Relaxed structures from a DFT study of N2 on Se's site in free-standing monolayer 2H-MoSe2

They can include metastable forms and reference structures, such as a clean host or a free molecule. Learned potentials proposed many of the starting structures, and made any amorphous part.

A slab (Mo36N2Se71, charge -2, net moment 2 μB), relaxed in r2SCAN+rVV10:
109
Lattice="19.822 0 0 -9.911 17.1663 0 0 0 19" pbc="T T F"
Se -0.044 1.88 7.109
Se 16.462 1.894 7.131
Se 8.217 16.169 7.13
Se 6.604 1.909 7.249
Se 9.905 1.902 7.25
Se 13.195 1.899 7.22
Se -1.637 4.793 7.18
Se 11.564 4.765 7.244
Se 14.868 4.766 7.22
Se -3.294 7.633 7.236
Se 13.222 7.631 7.245
Se -4.951 10.493 7.247
Se -1.649 10.483 7.249
Se 4.947 10.485 7.25
Se 8.257 10.492 7.244
Se 11.568 10.495 7.245
Se -0.012 13.344 7.248
Se 3.283 13.336 7.236
Se 6.589 13.337 7.22
Se -6.6 13.358 7.236
Se -3.308 13.357 7.249
Se 9.91 13.354 7.22
Se -8.232 16.214 7.18
Se 1.63 16.201 7.235
Se 4.92 16.192 7.199
Se 4.98 4.782 7.265
Se 8.267 4.766 7.264
Se 0.019 7.6 7.253
Se 3.304 7.622 7.251
Se 6.609 7.637 7.264
Se 9.914 7.631 7.254
Se 1.646 10.474 7.259
Se -4.97 16.243 7.254
Se -1.667 16.214 7.258
Se 3.223 1.995 7.364
Se 1.687 4.649 7.364
Mo 18.136 2.82 8.73
Mo 9.853 17.154 8.732
Mo 6.596 17.16 8.815
Mo 3.285 0.013 8.903
Mo 6.598 0.009 8.917
Mo 8.264 2.846 8.916
Mo 14.868 2.841 8.856
Mo 5.031 2.909 8.936
Mo 11.569 2.852 8.896
Mo -3.293 5.709 8.867
Mo 0.001 5.697 8.902
Mo 6.627 5.733 8.923
Mo 9.925 5.722 8.909
Mo 13.225 5.715 8.891
Mo 3.382 5.759 8.937
Mo -4.945 8.581 8.9
Mo -1.642 8.572 8.901
Mo 1.655 8.568 8.917
Mo 4.945 8.592 8.916
Mo 8.266 8.594 8.909
Mo 11.57 8.587 8.903
Mo -3.303 11.444 8.904
Mo -0.005 11.44 8.908
Mo 3.297 11.443 8.905
Mo -6.604 11.454 8.899
Mo 6.602 11.452 8.896
Mo 9.91 11.456 8.89
Mo -8.265 14.321 8.867
Mo -4.96 14.318 8.901
Mo -1.657 14.302 8.907
Mo 1.642 14.299 8.898
Mo 4.942 14.3 8.875
Mo 8.242 14.315 8.856
Mo -0.003 17.161 8.905
Mo 3.293 17.156 8.875
Mo 1.355 2.683 9.047
Se 13.24 1.894 10.535
Se 16.59 1.885 10.477
Se -1.644 4.666 10.493
Se 14.889 4.741 10.524
Se -3.291 7.599 10.546
Se -6.627 13.377 10.546
Se 6.608 13.378 10.534
Se 9.899 13.384 10.524
Se 4.972 16.222 10.508
Se -8.345 16.27 10.492
Se 8.273 16.282 10.479
Se 3.305 1.941 10.562
Se 6.627 1.9 10.597
Se 9.926 1.9 10.562
Se 1.679 4.745 10.561
Se 4.992 4.788 10.6
Se 8.281 4.766 10.569
Se 11.583 4.76 10.554
Se -0.002 7.594 10.562
Se 3.307 7.646 10.597
Se 6.617 7.649 10.569
Se 9.921 7.635 10.561
Se 13.227 7.622 10.552
Se -4.955 10.491 10.556
Se -1.654 10.478 10.56
Se 1.647 10.485 10.564
Se 4.956 10.505 10.562
Se 8.262 10.511 10.554
Se 11.562 10.504 10.551
Se -0.004 13.348 10.562
Se -3.315 13.355 10.56
Se 3.303 13.357 10.551
Se -4.985 16.227 10.563
Se -1.657 16.21 10.563
Se 1.657 16.208 10.551
N 0.396 2.126 10.836
N 0.078 1.942 11.891

A slab (Mo36N2Se71, charge -2), relaxed in r2SCAN+rVV10:
109
Lattice="19.822 0 0 -9.911 17.1663 0 0 0 19" pbc="T T F"
Se 0.001 1.975 7.576
Se 3.292 1.886 7.725
Se 16.531 1.887 7.726
Se -1.667 4.845 7.67
Se 1.667 4.845 7.67
Se -3.306 7.663 7.735
Se 0 7.686 7.718
Se 3.306 7.663 7.734
Se 6.588 1.902 7.783
Se 9.911 1.905 7.787
Se 13.234 1.902 7.783
Se 4.949 4.761 7.75
Se 8.256 4.755 7.775
Se 11.566 4.755 7.775
Se 14.873 4.761 7.75
Se 6.603 7.622 7.764
Se 9.911 7.616 7.774
Se 13.22 7.622 7.764
Se -4.948 10.499 7.764
Se -1.652 10.526 7.755
Se 1.652 10.526 7.755
Se 4.949 10.499 7.764
Se 8.247 10.474 7.776
Se 11.575 10.474 7.776
Se -6.594 13.34 7.755
Se 6.594 13.34 7.755
Se 9.911 13.304 7.771
Se -3.31 13.371 7.783
Se 0 13.377 7.775
Se 3.31 13.371 7.783
Se -4.993 16.215 7.785
Se -1.663 16.224 7.786
Se 1.663 16.224 7.786
Se 4.993 16.215 7.784
Se -8.374 16.214 7.882
Se 8.374 16.214 7.882
Mo -1.608 2.926 9.285
Mo 1.61 2.926 9.285
Mo 0 5.761 9.342
Mo 3.272 0.009 9.441
Mo 6.584 -0.001 9.439
Mo 9.911 0.004 9.442
Mo 13.238 -0.001 9.439
Mo 16.55 0.009 9.441
Mo 4.908 2.859 9.412
Mo 8.247 2.855 9.436
Mo 11.576 2.855 9.436
Mo 14.915 2.859 9.412
Mo 6.594 5.713 9.417
Mo 9.911 5.71 9.43
Mo 13.228 5.713 9.417
Mo -3.291 5.753 9.377
Mo 3.291 5.753 9.377
Mo -4.944 8.586 9.413
Mo -1.65 8.609 9.394
Mo 1.65 8.609 9.394
Mo 4.944 8.586 9.413
Mo 8.251 8.565 9.425
Mo 11.571 8.565 9.425
Mo -6.585 11.443 9.428
Mo 6.585 11.443 9.428
Mo 9.911 11.409 9.429
Mo -3.3 11.452 9.424
Mo 0 11.464 9.421
Mo 3.3 11.452 9.424
Mo 8.246 14.177 9.443
Mo 11.576 14.177 9.443
Mo -4.973 14.306 9.439
Mo -1.652 14.316 9.437
Mo 1.652 14.316 9.437
Mo 4.973 14.306 9.439
Mo 0 0.335 9.543
N 0.001 2.169 10.446
Se 3.177 1.939 11.045
Se 16.645 1.939 11.045
Se -1.622 4.771 11.004
Se 1.622 4.772 11.003
Se 0 7.634 11.034
Se 6.559 1.915 11.081
Se 9.911 1.911 11.093
Se 13.263 1.915 11.081
Se 4.914 4.773 11.055
Se 8.245 4.766 11.083
Se 11.578 4.765 11.083
Se 14.908 4.773 11.056
Se -3.284 7.634 11.057
Se 3.285 7.634 11.057
Se 6.59 7.619 11.073
Se 9.911 7.619 11.081
Se 13.232 7.619 11.073
Se -4.942 10.482 11.08
Se -1.646 10.497 11.073
Se 1.647 10.497 11.073
Se 4.942 10.482 11.08
Se 8.246 10.468 11.08
Se 11.576 10.468 11.08
Se -6.589 13.325 11.119
Se 6.59 13.325 11.119
Se 9.911 13.293 11.102
Se -3.308 13.358 11.086
Se 0 13.36 11.09
Se 3.308 13.358 11.086
Se -8.313 16.167 11.052
Se -4.995 16.224 11.096
Se -1.665 16.222 11.094
Se 1.665 16.222 11.094
Se 4.996 16.224 11.096
Se 8.314 16.167 11.051
N 0 1.387 11.424

A slab (Mo36N2Se71, charge -2), relaxed in HSE06:
109
Lattice="19.6876 0 0 -9.8438 17.05 0 0 0 19" pbc="T T F"
Se -0.003 1.893 7.114
Se 16.396 1.906 7.141
Se -1.652 4.802 7.129
Se -8.152 16.059 7.129
Se 8.209 16.088 7.141
Se 6.536 1.893 7.242
Se 9.834 1.893 7.232
Se 13.118 1.895 7.203
Se 11.47 4.732 7.225
Se 14.755 4.742 7.195
Se -3.286 7.596 7.203
Se 0.011 7.58 7.212
Se 3.268 7.555 7.242
Se 9.83 7.569 7.234
Se 13.118 7.579 7.217
Se -4.92 10.42 7.213
Se -1.634 10.427 7.212
Se 1.644 10.419 7.228
Se 4.916 10.411 7.232
Se 8.193 10.409 7.225
Se 11.482 10.412 7.217
Se -6.549 13.248 7.203
Se 9.844 13.248 7.195
Se -3.271 13.263 7.212
Se 0.006 13.264 7.219
Se 3.283 13.26 7.218
Se 6.559 13.254 7.203
Se -4.914 16.11 7.212
Se -1.639 16.106 7.228
Se 1.641 16.104 7.218
Se 4.927 16.105 7.193
Se 3.184 1.938 7.325
Se 1.63 4.629 7.326
Se 4.901 4.724 7.262
Se 8.183 4.727 7.25
Se 6.545 7.564 7.25
Mo -1.614 2.916 8.704
Mo -9.766 17.035 8.704
Mo 16.434 0.016 8.806
Mo 14.776 2.841 8.828
Mo -3.282 5.688 8.832
Mo -8.199 14.205 8.833
Mo 8.208 14.217 8.828
Mo 13.136 0.002 8.853
Mo 8.196 2.826 8.892
Mo 11.489 2.835 8.87
Mo 4.935 2.85 8.914
Mo -0.056 5.692 8.852
Mo 3.295 5.69 8.914
Mo 6.547 5.674 8.905
Mo 9.838 5.677 8.884
Mo 13.122 5.682 8.86
Mo -4.923 8.528 8.861
Mo -1.639 8.534 8.856
Mo 1.634 8.527 8.88
Mo 4.905 8.526 8.892
Mo 8.195 8.522 8.885
Mo 11.481 8.522 8.871
Mo -6.561 11.364 8.861
Mo -3.278 11.368 8.862
Mo 0.001 11.372 8.869
Mo 3.282 11.373 8.875
Mo 6.56 11.373 8.87
Mo 9.842 11.364 8.86
Mo -4.913 14.205 8.856
Mo -1.635 14.206 8.869
Mo 1.646 14.211 8.868
Mo 4.93 14.216 8.853
Mo -6.583 16.997 8.852
Mo -3.282 17.043 8.88
Mo 0.006 17.047 8.875
Mo 1.367 2.681 9.052
Se 16.519 1.925 10.423
Se 8.286 16.185 10.423
Se 3.255 1.849 10.537
Se 9.856 1.887 10.527
Se 13.161 1.894 10.502
Se -1.646 4.691 10.484
Se 1.589 4.735 10.536
Se 8.203 4.725 10.54
Se 11.494 4.729 10.519
Se 14.78 4.724 10.486
Se -3.277 7.567 10.498
Se -0.019 7.568 10.512
Se 3.263 7.587 10.55
Se 6.553 7.582 10.54
Se 9.843 7.577 10.527
Se 13.13 7.573 10.512
Se -4.92 10.42 10.51
Se -1.642 10.419 10.512
Se 1.637 10.427 10.523
Se 4.922 10.433 10.527
Se 8.203 10.431 10.519
Se 11.483 10.425 10.512
Se -6.569 13.269 10.498
Se -3.282 13.26 10.512
Se 0.006 13.264 10.518
Se 3.296 13.277 10.514
Se 6.58 13.292 10.502
Se 9.841 13.279 10.486
Se -8.244 16.121 10.484
Se -4.939 16.09 10.512
Se -1.636 16.095 10.523
Se 1.662 16.107 10.514
Se 4.968 16.129 10.481
Se 6.562 1.873 10.55
Se 4.906 4.726 10.567
N 0.4 2.126 10.841
N 0.079 1.941 11.886

A slab (Mo36N2Se71, charge -2, net moment 2 μB), relaxed in HSE06:
109
Lattice="19.6876 0 0 -9.8438 17.05 0 0 0 19" pbc="T T F"
Se -0.044 1.864 7.087
Se 16.345 1.878 7.084
Se -1.624 4.77 7.135
Se -8.166 16.103 7.141
Se 8.155 16.054 7.082
Se 6.563 1.894 7.208
Se 9.837 1.889 7.203
Se 13.101 1.886 7.17
Se 4.945 4.746 7.232
Se 8.209 4.733 7.219
Se 11.484 4.734 7.194
Se 14.766 4.736 7.173
Se -3.271 7.585 7.19
Se 0.021 7.55 7.212
Se 3.282 7.578 7.204
Se 6.563 7.587 7.217
Se 9.846 7.579 7.205
Se 13.132 7.581 7.195
Se -4.917 10.422 7.199
Se -1.638 10.413 7.203
Se 1.634 10.405 7.213
Se 4.913 10.417 7.201
Se 8.201 10.421 7.194
Se 11.491 10.423 7.195
Se 3.259 13.247 7.187
Se 6.542 13.244 7.17
Se -6.551 13.266 7.191
Se -3.285 13.267 7.205
Se -0.013 13.254 7.202
Se 9.844 13.262 7.174
Se -4.935 16.134 7.215
Se -1.657 16.104 7.214
Se 1.616 16.092 7.188
Se 4.884 16.082 7.152
Se 3.189 1.986 7.349
Se 1.676 4.6 7.348
Mo 17.999 2.815 8.679
Mo 9.784 17.017 8.684
Mo 11.488 2.834 8.84
Mo 14.76 2.822 8.799
Mo -3.274 5.674 8.814
Mo 13.133 5.678 8.834
Mo -4.913 8.524 8.844
Mo -1.631 8.517 8.849
Mo 11.492 8.529 8.846
Mo -6.559 11.374 8.845
Mo 6.557 11.374 8.84
Mo 9.843 11.375 8.834
Mo -8.207 14.219 8.815
Mo 1.631 14.203 8.843
Mo 4.907 14.202 8.82
Mo 8.182 14.213 8.801
Mo 3.267 17.041 8.819
Mo 6.546 17.04 8.764
Mo 3.27 0.009 8.866
Mo 6.556 0.007 8.87
Mo 8.213 2.828 8.864
Mo 5.006 2.879 8.894
Mo -0.003 5.665 8.859
Mo 3.357 5.739 8.891
Mo 6.585 5.699 8.871
Mo 9.858 5.684 8.853
Mo 1.644 8.515 8.867
Mo 4.915 8.542 8.863
Mo 8.21 8.537 8.853
Mo -3.28 11.366 8.851
Mo -0.006 11.364 8.855
Mo 3.275 11.368 8.851
Mo -4.924 14.219 8.851
Mo -1.645 14.204 8.856
Mo -0.002 17.045 8.851
Mo 1.336 2.651 9.027
Se 16.466 1.874 10.414
Se -1.641 4.641 10.439
Se -8.287 16.147 10.438
Se 4.933 16.11 10.447
Se 8.207 16.159 10.42
Se 3.297 1.923 10.517
Se 6.595 1.885 10.545
Se 9.862 1.888 10.502
Se 13.146 1.883 10.472
Se 1.673 4.724 10.511
Se 8.228 4.736 10.509
Se 11.504 4.729 10.491
Se 14.784 4.71 10.46
Se 4.963 4.759 10.541
Se -3.272 7.551 10.484
Se -0.003 7.551 10.508
Se 3.289 7.61 10.544
Se 6.574 7.602 10.509
Se 9.855 7.584 10.497
Se 13.136 7.57 10.488
Se -4.923 10.418 10.495
Se -1.643 10.409 10.5
Se 1.636 10.419 10.504
Se 4.924 10.439 10.502
Se 8.207 10.44 10.491
Se 11.483 10.431 10.488
Se -6.582 13.281 10.486
Se -3.29 13.262 10.501
Se -0.002 13.259 10.502
Se 3.281 13.268 10.489
Se 6.561 13.284 10.472
Se 9.83 13.289 10.461
Se -4.943 16.11 10.512
Se -1.641 16.098 10.506
Se 1.647 16.099 10.489
N 0.419 2.121 10.873
N 0.108 1.945 11.918

A slab (Mo36N2Se71, charge -2), relaxed in HSE06:
109
Lattice="19.6876 0 0 -9.8438 17.05 0 0 0 19" pbc="T T F"
Se -0.021 1.879 7.103
Se 16.378 1.897 7.122
Se -1.644 4.792 7.127
Se -8.157 16.071 7.129
Se 8.191 16.075 7.122
Se 6.561 1.883 7.22
Se 9.839 1.889 7.222
Se 13.113 1.89 7.191
Se 8.188 4.727 7.24
Se 11.473 4.732 7.214
Se 14.757 4.739 7.187
Se -3.281 7.591 7.199
Se 0.015 7.569 7.214
Se 3.271 7.581 7.218
Se 6.547 7.568 7.239
Se 9.832 7.57 7.224
Se 13.121 7.578 7.208
Se -4.919 10.42 7.208
Se -1.635 10.422 7.209
Se 1.64 10.419 7.223
Se 4.916 10.417 7.222
Se 8.195 10.41 7.214
Se 11.484 10.414 7.208
Se -6.549 13.253 7.199
Se -3.276 13.263 7.21
Se 0.001 13.261 7.214
Se 3.277 13.258 7.208
Se 6.554 13.251 7.192
Se 9.843 13.251 7.188
Se -4.921 16.118 7.216
Se -1.64 16.101 7.223
Se 1.637 16.099 7.208
Se 4.917 16.1 7.183
Se 3.186 1.955 7.337
Se 1.646 4.615 7.34
Se 4.905 4.724 7.259
Mo -1.642 2.886 8.697
Mo -9.807 17.024 8.7
Mo 13.13 0 8.843
Mo 16.425 0.01 8.796
Mo 14.769 2.834 8.818
Mo -3.28 5.682 8.826
Mo -8.203 14.208 8.827
Mo 4.925 14.212 8.843
Mo 8.199 14.213 8.819
Mo 4.978 2.828 8.903
Mo 8.206 2.822 8.882
Mo 11.491 2.834 8.86
Mo -0.041 5.68 8.856
Mo 3.299 5.738 8.901
Mo 6.557 5.679 8.893
Mo 9.842 5.676 8.873
Mo 13.124 5.68 8.85
Mo -4.922 8.525 8.854
Mo -1.637 8.528 8.854
Mo 1.64 8.53 8.875
Mo 4.907 8.536 8.881
Mo 8.197 8.525 8.873
Mo 11.483 8.523 8.862
Mo -6.561 11.365 8.855
Mo -3.279 11.367 8.858
Mo -0.002 11.371 8.864
Mo 3.28 11.375 8.867
Mo 6.56 11.375 8.86
Mo 9.841 11.365 8.851
Mo -4.916 14.208 8.855
Mo -1.637 14.203 8.865
Mo 1.644 14.209 8.86
Mo -6.584 17.017 8.859
Mo -3.276 17.045 8.876
Mo 0.008 17.044 8.868
Mo 1.336 2.652 9.051
Se 16.497 1.912 10.421
Se 8.262 16.169 10.423
Se 3.27 1.876 10.528
Se 9.862 1.885 10.519
Se 13.156 1.89 10.493
Se -1.647 4.677 10.473
Se 1.621 4.727 10.522
Se 4.911 4.729 10.546
Se 8.206 4.726 10.528
Se 11.495 4.729 10.509
Se 14.779 4.72 10.477
Se -3.276 7.561 10.492
Se -0.013 7.563 10.51
Se 6.556 7.585 10.528
Se 9.844 7.577 10.516
Se 13.13 7.572 10.503
Se -4.922 10.418 10.504
Se -1.642 10.416 10.508
Se 1.636 10.429 10.517
Se 4.923 10.438 10.518
Se 8.203 10.431 10.509
Se 11.482 10.425 10.504
Se -6.574 13.271 10.493
Se -3.284 13.259 10.509
Se 0.005 13.263 10.513
Se 3.293 13.276 10.507
Se 6.575 13.288 10.494
Se 9.837 13.279 10.477
Se -8.255 16.124 10.474
Se -4.939 16.096 10.511
Se -1.633 16.093 10.518
Se 1.66 16.104 10.507
Se 4.959 16.124 10.471
Se 6.587 1.868 10.556
Se 3.271 7.61 10.555
N 0.391 2.119 10.853
N 0.07 1.933 11.897

A slab (Mo36N2Se71), relaxed in r2SCAN+rVV10:
109
Lattice="19.822 0 0 -9.911 17.1663 0 0 0 19" pbc="T T F"
Se 0 1.908 6.427
Se 3.292 1.931 6.545
Se 16.531 1.931 6.545
Se -1.666 4.746 6.545
Se 1.666 4.746 6.546
Se -8.285 16.212 6.545
Se 8.285 16.212 6.546
Se 6.605 1.915 6.611
Se 9.911 1.913 6.627
Se 13.217 1.915 6.611
Se 4.96 4.772 6.609
Se 8.26 4.771 6.633
Se 11.561 4.771 6.632
Se 14.861 4.772 6.607
Se -3.309 7.624 6.611
Se 0 7.628 6.593
Se 3.309 7.623 6.613
Se 6.61 7.63 6.633
Se 9.911 7.63 6.64
Se 13.212 7.63 6.632
Se -4.96 10.488 6.627
Se -1.654 10.489 6.616
Se 1.655 10.488 6.617
Se 4.96 10.488 6.629
Se 8.26 10.489 6.633
Se 11.561 10.489 6.632
Se -3.306 13.35 6.615
Se 3.307 13.35 6.617
Se 9.911 13.346 6.609
Se -6.615 13.35 6.611
Se 0 13.351 6.618
Se 6.616 13.351 6.612
Se -4.957 16.214 6.591
Se -1.652 16.216 6.615
Se 1.652 16.216 6.616
Se 4.957 16.214 6.592
Mo 0.001 0.101 8.144
Mo -1.565 2.811 8.144
Mo 1.565 2.81 8.144
Mo 3.264 0.023 8.204
Mo 16.559 0.024 8.206
Mo 14.896 2.861 8.25
Mo -0.001 5.675 8.206
Mo 6.594 0.006 8.261
Mo 9.911 0.002 8.276
Mo 13.229 0.007 8.262
Mo 4.927 2.861 8.25
Mo 8.25 2.86 8.282
Mo 11.572 2.86 8.282
Mo -3.289 5.697 8.25
Mo 3.289 5.696 8.252
Mo 6.6 5.718 8.285
Mo 9.911 5.721 8.294
Mo 13.222 5.718 8.283
Mo -4.95 8.576 8.282
Mo -1.65 8.568 8.262
Mo 1.65 8.568 8.263
Mo 4.95 8.576 8.284
Mo 8.258 8.584 8.295
Mo 11.564 8.584 8.294
Mo -3.305 11.444 8.276
Mo 0 11.44 8.272
Mo 3.305 11.444 8.277
Mo -6.611 11.453 8.282
Mo 6.611 11.453 8.284
Mo 9.911 11.453 8.284
Mo -8.274 14.331 8.25
Mo -4.968 14.314 8.261
Mo -1.656 14.308 8.271
Mo 1.656 14.308 8.272
Mo 4.968 14.315 8.262
Mo 8.274 14.332 8.252
Se 3.184 1.909 9.858
Se 6.57 1.907 9.922
Se 9.911 1.906 9.936
Se 13.252 1.907 9.922
Se 16.639 1.91 9.858
Se -1.594 4.662 9.859
Se 1.591 4.661 9.86
Se 4.928 4.752 9.923
Se 8.25 4.762 9.945
Se 11.572 4.763 9.944
Se 14.894 4.753 9.922
Se -3.285 7.598 9.922
Se -0.001 7.574 9.895
Se 3.284 7.597 9.924
Se 6.598 7.625 9.946
Se 13.224 7.625 9.944
Se -4.954 10.492 9.936
Se -1.65 10.476 9.925
Se 1.649 10.476 9.926
Se 4.954 10.492 9.938
Se 8.259 10.502 9.946
Se 11.564 10.502 9.945
Se -6.625 13.385 9.922
Se -3.315 13.361 9.924
Se 0 13.352 9.927
Se 3.315 13.362 9.926
Se 6.626 13.385 9.923
Se 9.912 13.384 9.923
Se -5.003 16.24 9.893
Se -1.666 16.218 9.924
Se 1.666 16.218 9.925
Se 5.003 16.241 9.894
Se -8.32 16.316 9.858
Se 8.322 16.319 9.859
Se 9.911 7.63 9.952
N -0.193 1.99 12.139
N 0.68 1.496 12.573

A slab (Mo36N2Se71), relaxed in HSE06:
109
Lattice="19.6876 0 0 -9.8438 17.05 0 0 0 19" pbc="T T F"
Se -0.001 1.895 5.97
Se 3.266 1.92 6.083
Se 6.558 1.903 6.146
Se 13.127 1.903 6.146
Se 16.419 1.92 6.082
Se -1.657 4.712 6.082
Se 1.654 4.712 6.083
Se 4.926 4.739 6.144
Se 14.759 4.739 6.144
Se -3.288 7.571 6.146
Se -0.001 7.576 6.127
Se 3.285 7.571 6.147
Se -6.573 13.26 6.146
Se 6.57 13.26 6.147
Se 9.842 13.255 6.144
Se -8.233 16.102 6.083
Se -4.925 16.104 6.127
Se 1.639 16.107 6.15
Se 4.922 16.104 6.127
Se 8.23 16.102 6.083
Se 9.842 1.901 6.162
Se 8.203 4.739 6.167
Se 11.481 4.739 6.167
Se 6.564 7.578 6.167
Se 9.842 7.578 6.174
Se 13.121 7.578 6.167
Se -4.928 10.417 6.162
Se -1.645 10.418 6.15
Se 1.642 10.418 6.15
Se 4.926 10.417 6.162
Se 8.203 10.417 6.167
Se 11.481 10.417 6.167
Se -3.286 13.259 6.15
Se -0.001 13.261 6.152
Se 3.283 13.26 6.15
Se -1.642 16.107 6.15
Mo 3.24 0.023 7.734
Mo 16.445 0.024 7.734
Mo -0.001 0.098 7.676
Mo -1.558 2.793 7.676
Mo 1.555 2.793 7.676
Mo -0.002 5.637 7.734
Mo 6.547 0.006 7.789
Mo 9.842 0.002 7.803
Mo 13.137 0.006 7.789
Mo 4.892 2.843 7.78
Mo 8.193 2.841 7.81
Mo 11.492 2.841 7.81
Mo 14.793 2.843 7.779
Mo 3.266 5.658 7.78
Mo 6.554 5.68 7.812
Mo 9.842 5.682 7.822
Mo 13.13 5.68 7.812
Mo 16.419 5.658 7.779
Mo -4.918 8.517 7.81
Mo -1.641 8.51 7.789
Mo 1.638 8.51 7.789
Mo 4.916 8.517 7.81
Mo 8.201 8.526 7.822
Mo 11.484 8.526 7.822
Mo -6.568 11.375 7.81
Mo -3.284 11.366 7.803
Mo -0.001 11.362 7.799
Mo 3.281 11.366 7.803
Mo 6.565 11.375 7.81
Mo 9.842 11.375 7.812
Mo -4.936 14.217 7.789
Mo -1.646 14.211 7.799
Mo 1.643 14.211 7.799
Mo 4.933 14.217 7.789
Mo 8.217 14.233 7.78
Mo 11.468 14.233 7.78
Se 3.162 1.895 9.382
Se 6.525 1.894 9.443
Se 13.16 1.894 9.443
Se 16.523 1.895 9.382
Se -1.584 4.633 9.382
Se 1.58 4.633 9.382
Se 4.894 4.721 9.445
Se 14.791 4.721 9.444
Se -3.264 7.547 9.443
Se -0.002 7.524 9.414
Se 3.261 7.547 9.443
Se -1.64 10.405 9.445
Se 1.637 10.405 9.445
Se -6.581 13.293 9.443
Se -3.294 13.27 9.445
Se -0.001 13.261 9.446
Se 3.291 13.271 9.445
Se 6.579 13.293 9.443
Se 9.842 13.292 9.444
Se -4.97 16.13 9.414
Se -1.656 16.108 9.445
Se 1.653 16.108 9.445
Se 4.968 16.13 9.414
Se -8.264 16.205 9.382
Se 8.261 16.205 9.382
Se 9.843 1.893 9.456
Se 8.193 4.73 9.466
Se 11.492 4.73 9.465
Se 6.552 7.573 9.466
Se 9.843 7.578 9.473
Se 13.133 7.573 9.465
Se -4.922 10.42 9.456
Se 4.919 10.421 9.456
Se 8.201 10.43 9.466
Se 11.484 10.43 9.466
N -0.125 1.897 12.512
N 0.772 1.561 13.03

A slab (Mo36N2Se71, charge +2), relaxed in HSE06:
109
Lattice="19.6876 0 0 -9.8438 17.05 0 0 0 19" pbc="T T F"
Se -0.033 1.879 7.814
Se 3.312 1.879 7.808
Se 6.581 1.893 7.824
Se 9.85 1.897 7.829
Se 13.123 1.899 7.841
Se 4.937 4.748 7.813
Se 8.219 4.746 7.822
Se 11.495 4.747 7.84
Se 1.639 4.776 7.808
Se 3.286 7.6 7.824
Se 6.575 7.592 7.822
Se 9.856 7.588 7.837
Se 1.632 10.422 7.841
Se 4.924 10.429 7.829
Se 8.214 10.429 7.84
Se -0.012 13.258 7.846
Se 3.276 13.263 7.838
Se 6.563 13.263 7.842
Se -1.646 16.099 7.841
Se 1.636 16.103 7.837
Se 4.916 16.103 7.839
Se 16.412 1.907 7.876
Se -1.646 4.705 7.897
Se 14.774 4.745 7.863
Se -3.285 7.564 7.874
Se -0.013 7.584 7.854
Se 13.13 7.584 7.857
Se -4.929 10.419 7.867
Se -1.654 10.414 7.86
Se 11.489 10.426 7.857
Se -6.58 13.27 7.875
Se -3.296 13.258 7.86
Se 9.852 13.269 7.863
Se -8.236 16.119 7.898
Se -4.926 16.093 7.854
Se 8.214 16.107 7.876
Mo 3.277 0.012 9.502
Mo 6.56 0.008 9.491
Mo 9.84 0.005 9.487
Mo 13.121 0.001 9.492
Mo 11.481 2.848 9.488
Mo 14.747 2.848 9.511
Mo 1.695 2.876 9.455
Mo 4.937 2.85 9.467
Mo 8.21 2.851 9.476
Mo 0.005 5.679 9.502
Mo 3.293 5.698 9.467
Mo 6.572 5.692 9.469
Mo 9.848 5.691 9.485
Mo 13.126 5.688 9.507
Mo 16.411 5.668 9.536
Mo -1.644 8.519 9.517
Mo 1.643 8.524 9.491
Mo 4.93 8.532 9.476
Mo 8.209 8.53 9.485
Mo 11.485 8.529 9.504
Mo 14.763 8.522 9.519
Mo -3.288 11.366 9.515
Mo -0.005 11.365 9.501
Mo 3.281 11.366 9.487
Mo 6.563 11.366 9.488
Mo 9.845 11.371 9.507
Mo 13.118 11.371 9.519
Mo -4.932 14.213 9.517
Mo -1.648 14.21 9.5
Mo 1.635 14.209 9.49
Mo 4.918 14.209 9.492
Mo 8.196 14.194 9.511
Mo 11.47 14.225 9.536
Mo 6.548 17.045 9.505
Mo 19.638 0.04 9.56
Mo 18.054 2.784 9.56
N 0.362 2.107 10.611
Se 3.324 1.914 11.13
Se 6.575 1.911 11.131
Se 9.839 1.901 11.136
Se 13.098 1.891 11.149
Se 4.939 4.75 11.12
Se 8.204 4.744 11.129
Se 11.474 4.739 11.145
Se 1.676 4.769 11.13
Se 3.298 7.586 11.131
Se 6.567 7.58 11.129
Se 9.839 7.579 11.145
Se 1.645 10.419 11.144
Se 4.922 10.417 11.136
Se 8.197 10.415 11.146
Se 6.543 13.244 11.15
Se -0.002 13.264 11.148
Se 3.275 13.258 11.14
Se -1.642 16.112 11.144
Se 1.632 16.104 11.14
N -0.518 1.6 11.192
Se 16.333 1.882 11.165
Se -1.622 4.716 11.181
Se 14.747 4.736 11.175
Se -3.284 7.577 11.174
Se 0.01 7.579 11.156
Se 13.116 7.579 11.164
Se -4.927 10.42 11.17
Se -1.64 10.422 11.163
Se 11.478 10.416 11.164
Se 9.831 13.25 11.175
Se -6.567 13.265 11.175
Se -3.282 13.266 11.163
Se -8.214 16.134 11.181
Se -4.918 16.116 11.155
Se 4.902 16.095 11.153
Se 8.153 16.051 11.165
